Relaxed structures: Pm-3m ScAl3(100) on Fm-3m NbN(100)

5 cells of ScAl3(100) on 9 of NbN(100), with [02-1] along [011]; the film is strained by +2.4% and +2.4% in the plane and −1.4% along its normal. The learned potential PET-MAD placed the film on the substrate, for up to three pairs of terminations. DFT then relaxed up to 6 Å on each side of the interface, with the rest of the substrate held and the rest of the film rigid, and the same atoms of each slab alone.

The strained slab of Pm-3m ScAl3(100) alone (45 Al and 15 Sc atoms), relaxed in r2SCAN+rVV10:
60
Lattice="9.3429 0 0 0 9.3429 0 0 0 24" pbc="T T F"
Sc 0.52 0.851 6.903
Sc 4.257 2.72 6.903
Sc 7.994 4.588 6.903
Sc 2.389 6.457 6.903
Sc 6.126 8.326 6.903
Al 7.06 1.785 7.02
Al 1.455 3.654 7.02
Al 5.192 5.522 7.02
Al 8.929 7.391 7.02
Al 3.323 9.259 7.02
Al 5.191 0.851 8.92
Al 2.389 1.785 8.92
Al 8.928 2.719 8.92
Al 6.126 3.654 8.92
Al 3.323 4.588 8.92
Al 0.52 5.522 8.92
Al 7.06 6.457 8.92
Al 4.257 7.391 8.92
Al 1.454 8.325 8.92
Al 7.995 9.259 8.92
Sc 0.52 0.85 10.961
Al 7.06 1.784 10.972
Sc 4.257 2.719 10.961
Al 1.454 3.653 10.972
Sc 7.995 4.587 10.961
Al 5.191 5.522 10.972
Sc 2.389 6.456 10.961
Al 8.928 7.39 10.972
Sc 6.126 8.325 10.961
Al 3.323 9.259 10.972
Al 5.192 0.847 12.995
Al 2.388 1.787 12.995
Al 8.929 2.716 12.995
Al 6.125 3.655 12.995
Al 3.323 4.585 12.995
Al 0.52 5.524 12.995
Al 7.06 6.453 12.995
Al 4.257 7.393 12.995
Al 1.454 8.322 12.995
Al 7.994 9.261 12.995
Sc 0.518 0.848 14.992
Sc 4.256 2.717 14.992
Sc 7.993 4.585 14.992
Sc 2.387 6.454 14.992
Sc 6.124 8.323 14.992
Al 7.059 1.784 15.057
Al 1.453 3.652 15.057
Al 5.19 5.521 15.057
Al 8.928 7.389 15.057
Al 3.322 9.258 15.057
Al 5.193 0.85 17.046
Al 2.388 1.788 17.046
Al 8.93 2.718 17.046
Al 6.125 3.656 17.046
Al 3.324 4.587 17.046
Al 0.519 5.525 17.046
Al 7.061 6.456 17.046
Al 4.256 7.394 17.046
Al 1.456 8.324 17.046
Al 7.993 9.262 17.046

The interface (45 Al, 54 N, 54 Nb and 15 Sc atoms), relaxed in r2SCAN+rVV10:
168
Lattice="9.3429 0 0 0 9.3429 0 0 0 38.4" pbc="T T F"
N 0.008 0.002 7.386
N 3.122 0.002 7.386
N 6.237 0.002 7.386
N 0.008 3.116 7.386
N 3.122 3.116 7.386
N 6.237 3.116 7.386
N 0.008 6.23 7.386
N 3.122 6.23 7.386
N 6.237 6.23 7.386
Nb 1.563 1.558 7.661
Nb 4.677 1.558 7.661
Nb 7.792 1.558 7.661
Nb 1.563 4.672 7.661
Nb 4.677 4.672 7.661
Nb 7.792 4.672 7.661
Nb 1.563 7.786 7.661
Nb 4.677 7.786 7.661
Nb 7.792 7.786 7.661
Nb 0.001 0.001 9.584
Nb 3.115 0.001 9.584
Nb 6.229 0.001 9.584
Nb 0.001 3.116 9.584
Nb 3.115 3.116 9.584
Nb 6.229 3.116 9.584
Nb 0.001 6.23 9.584
Nb 3.115 6.23 9.584
Nb 6.229 6.23 9.584
N 1.558 1.559 9.772
N 4.673 1.559 9.772
N 7.787 1.559 9.772
N 1.558 4.673 9.772
N 4.673 4.673 9.772
N 7.787 4.673 9.772
N 1.558 7.788 9.772
N 4.673 7.788 9.772
N 7.787 7.788 9.772
N 0 0 11.937
N 3.114 0 11.937
N 6.229 0 11.937
Nb 1.557 1.557 11.937
Nb 4.671 1.557 11.937
Nb 7.786 1.557 11.937
N 0 3.114 11.937
N 3.114 3.114 11.937
N 6.229 3.114 11.937
Nb 1.557 4.671 11.937
Nb 4.671 4.671 11.937
Nb 7.786 4.671 11.937
N 0 6.229 11.937
N 3.114 6.229 11.937
N 6.229 6.229 11.937
Nb 1.557 7.786 11.937
Nb 4.671 7.786 11.937
Nb 7.786 7.786 11.937
N 4.679 4.504 14.05
N 1.55 4.659 14.038
N 7.756 4.885 14.032
N 1.729 7.833 14.033
Nb 6.194 9.331 14.049
Nb 3.129 0.22 14.089
N 1.345 1.558 14.057
Nb 3.098 2.91 14.074
Nb 6.414 3.107 14.108
Nb 9.121 3.138 14.078
Nb 3.298 6.231 14.079
Nb 6.019 6.304 14.071
Nb 0.025 6.414 14.104
Nb 9.272 9.154 14.081
N 7.8 1.426 14.261
N 4.799 1.611 14.276
N 7.638 7.736 14.283
N 4.59 7.937 14.301
Nb 1.657 1.565 16.212
N 0.053 3.087 16.245
N 3.075 3.202 16.239
Nb 7.773 4.562 16.174
Nb 1.483 4.747 16.236
Nb 4.603 4.763 16.215
Nb 1.441 7.711 16.181
N 9.317 0.02 16.303
N 6.152 3.108 16.345
N 6.235 6.229 16.298
N 9.206 6.207 16.298
N 3.061 6.272 16.282
N 3.085 9.282 16.325
N 6.2 0.045 16.406
Nb 4.619 1.586 16.581
Nb 7.798 1.581 16.574
Nb 4.649 7.812 16.586
Nb 7.729 7.79 16.597
N 1.528 4.694 18.295
N 7.806 4.671 18.337
N 1.515 7.755 18.34
N 1.536 1.631 18.373
N 4.595 4.68 18.369
Nb 0.053 0.018 18.478
Nb 3.031 0.08 18.504
Nb 9.267 3.042 18.456
Nb 3.18 3.079 18.457
Nb 6.253 3.169 18.522
Nb 6.172 6.157 18.475
Nb 9.244 6.241 18.517
Nb 3.106 6.336 18.51
Nb 6.19 9.178 18.624
N 7.693 1.481 18.839
N 4.729 1.51 18.853
N 4.621 7.798 18.907
N 7.769 7.781 18.895
Al 8.156 1.306 20.767
Al 4.884 1.95 20.779
Al 7.481 7.311 20.837
Al 4.164 8.062 20.851
Al 6.192 4.683 21.041
Al 1.498 9.323 21.039
Al 2.352 2.899 21.178
Al 9.093 3.847 21.171
Al 3.294 5.492 21.201
Al 0.706 6.438 21.203
Al 6.192 9.321 22.341
Sc 3.409 0.884 23.041
Sc 7.086 2.76 23.03
Al 0.585 1.874 23.062
Al 4.301 3.722 23.074
Al 8.079 5.582 23.083
Sc 5.285 6.548 23.066
Al 2.445 7.437 23.098
Sc 8.967 8.424 23.061
Sc 1.52 4.653 23.276
Al 8.047 0.924 25.054
Al 5.25 1.844 25.053
Al 2.455 2.749 25.122
Al 8.957 3.71 25.12
Al 6.188 4.65 25.091
Al 3.42 5.589 25.127
Al 0.577 6.554 25.128
Al 7.128 7.463 25.062
Al 4.325 8.389 25.062
Al 1.517 9.328 25.093
Sc 3.385 0.916 27.111
Al 0.583 1.85 27.117
Sc 7.122 2.784 27.111
Al 4.32 3.719 27.117
Sc 1.517 4.653 27.111
Al 8.057 5.587 27.117
Sc 5.254 6.522 27.111
Al 2.452 7.456 27.117
Sc 8.991 8.39 27.111
Al 6.189 9.324 27.117
Al 8.057 0.919 29.162
Al 5.253 1.855 29.162
Al 2.451 2.788 29.162
Al 8.99 3.724 29.162
Al 6.188 4.656 29.162
Al 3.385 5.593 29.162
Al 0.583 6.525 29.162
Al 7.122 7.461 29.162
Al 4.32 8.393 29.162
Al 1.516 9.33 29.162
Sc 3.384 0.918 31.143
Al 0.584 1.853 31.14
Sc 7.121 2.787 31.143
Al 4.321 3.722 31.14
Sc 1.515 4.656 31.143
Al 8.058 5.591 31.14
Sc 5.252 6.524 31.143
Al 2.452 7.459 31.14
Sc 8.989 8.393 31.143
Al 6.189 9.328 31.14

The strained slab of Pm-3m ScAl3(100) alone (45 Al and 15 Sc atoms), relaxed in r2SCAN+rVV10:
60
Lattice="9.3429 0 0 0 9.3429 0 0 0 24" pbc="T T F"
Al 1.724 0.047 6.909
Al 8.265 0.981 6.909
Al 5.462 1.916 6.909
Al 2.659 2.849 6.909
Al 9.199 3.785 6.909
Al 6.397 4.718 6.909
Al 3.593 5.653 6.909
Al 0.791 6.586 6.909
Al 7.33 7.522 6.909
Al 4.528 8.455 6.909
Al 6.396 0.046 8.938
Al 0.791 1.915 8.938
Al 4.528 3.783 8.938
Al 8.265 5.652 8.938
Al 2.659 7.521 8.938
Sc 3.594 0.981 8.996
Sc 7.331 2.849 8.996
Sc 1.725 4.718 8.996
Sc 5.462 6.586 8.996
Sc 9.199 8.455 8.996
Al 1.726 0.046 10.992
Al 8.266 0.98 10.992
Al 5.463 1.914 10.992
Al 2.66 2.849 10.992
Al 9.2 3.783 10.992
Al 6.397 4.718 10.992
Al 3.594 5.651 10.992
Al 0.791 6.586 10.992
Al 7.331 7.52 10.992
Al 4.529 8.455 10.992
Al 6.398 0.045 13.022
Sc 3.594 0.98 13.015
Al 0.792 1.914 13.022
Sc 7.332 2.849 13.015
Al 4.529 3.783 13.022
Sc 1.726 4.717 13.015
Al 8.267 5.651 13.022
Sc 5.463 6.586 13.015
Al 2.661 7.52 13.022
Sc 9.2 8.454 13.015
Al 1.725 0.051 15.066
Al 8.266 0.983 15.067
Al 5.462 1.919 15.066
Al 2.66 2.852 15.067
Al 9.199 3.788 15.066
Al 6.397 4.72 15.067
Al 3.594 5.657 15.066
Al 0.792 6.589 15.067
Al 7.331 7.525 15.066
Al 4.529 8.457 15.067
Al 6.398 0.049 17.044
Sc 3.593 0.983 17.047
Al 0.793 1.917 17.044
Sc 7.33 2.851 17.047
Al 4.53 3.786 17.044
Sc 1.724 4.72 17.047
Al 8.267 5.655 17.044
Sc 5.461 6.588 17.047
Al 2.661 7.523 17.044
Sc 9.199 8.457 17.047
